Relaxed structures: Y3AlO

One point defect at a time was put into Y3AlO: O vacancy; Al-on-Y antisite. The perfect cell has 40 atoms. Its lattice was held, and the atoms relaxed.

Y3AlO (Pm-3m), relaxed in PBEsol:
{"group": "Pm-3m", "cell": {"a": 4.674}, "sites": [["Al", "1a", 0, 0, 0], ["O", "1b", 0.5, 0.5, 0.5], ["Y", "3c", 0, 0.5, 0.5]]}

A neutral O vacancy in Y3AlO (Pm-3m), 40-atom cell, relaxed in r2SCAN:
{"group": "Pm-3m", "cell": {"a": 9.439}, "sites": [["Al", "8g", 0.2504, 0.2504, 0.2504], ["O", "1b", 0.5, 0.5, 0.5], ["O", "3c", 0, 0.5, 0.5], ["O", "3d", 0, 0, 0.5], ["Y", "6e", 0, 0, 0.2506], ["Y", "6f", 0.2505, 0.5, 0.5], ["Y", "12h", 0, 0.2496, 0.5]]}

A neutral O vacancy in Y3AlO (Pm-3m), 40-atom cell, relaxed in PBEsol:
{"group": "Pm-3m", "cell": {"a": 9.348}, "sites": [["Al", "8g", 0.2503, 0.2503, 0.2503], ["O", "1b", 0.5, 0.5, 0.5], ["O", "3c", 0, 0.5, 0.5], ["O", "3d", 0, 0, 0.5], ["Y", "6e", 0, 0, 0.2508], ["Y", "6f", 0.2505, 0.5, 0.5], ["Y", "12h", 0, 0.2497, 0.5]]}

A neutral Al-on-Y antisite in Y3AlO (Pm-3m), 40-atom cell, relaxed in r2SCAN:
{"group": "P4/mmm", "cell": {"a": 9.439, "c": 9.439}, "sites": [["Al", "1a", 0, 0, 0], ["Al", "4j", 0.2529, 0.2529, 0], ["Al", "4k", 0.2489, 0.2489, 0.5], ["O", "2g", 0, 0, 0.252], ["O", "2h", 0.5, 0.5, 0.2498], ["O", "4i", 0, 0.5, 0.2499], ["Y", "1b", 0, 0, 0.5], ["Y", "1c", 0.5, 0.5, 0], ["Y", "1d", 0.5, 0.5, 0.5], ["Y", "2e", 0, 0.5, 0.5], ["Y", "2f", 0, 0.5, 0], ["Y", "8s", 0, 0.2473, 0.2368], ["Y", "8t", 0.2492, 0.5, 0.2477]]}

A neutral Al-on-Y antisite in Y3AlO (Pm-3m), 40-atom cell, relaxed in PBEsol:
{"group": "P4/mmm", "cell": {"a": 9.348, "c": 9.348}, "sites": [["Al", "1a", 0, 0, 0], ["Al", "4j", 0.2522, 0.2522, 0], ["Al", "4k", 0.2487, 0.2487, 0.5], ["O", "2g", 0, 0, 0.249], ["O", "2h", 0.5, 0.5, 0.2496], ["O", "4i", 0, 0.5, 0.2498], ["Y", "1b", 0, 0, 0.5], ["Y", "1c", 0.5, 0.5, 0], ["Y", "1d", 0.5, 0.5, 0.5], ["Y", "2e", 0, 0.5, 0.5], ["Y", "2f", 0, 0.5, 0], ["Y", "8s", 0, 0.2475, 0.2386], ["Y", "8t", 0.2494, 0.5, 0.2483]]}
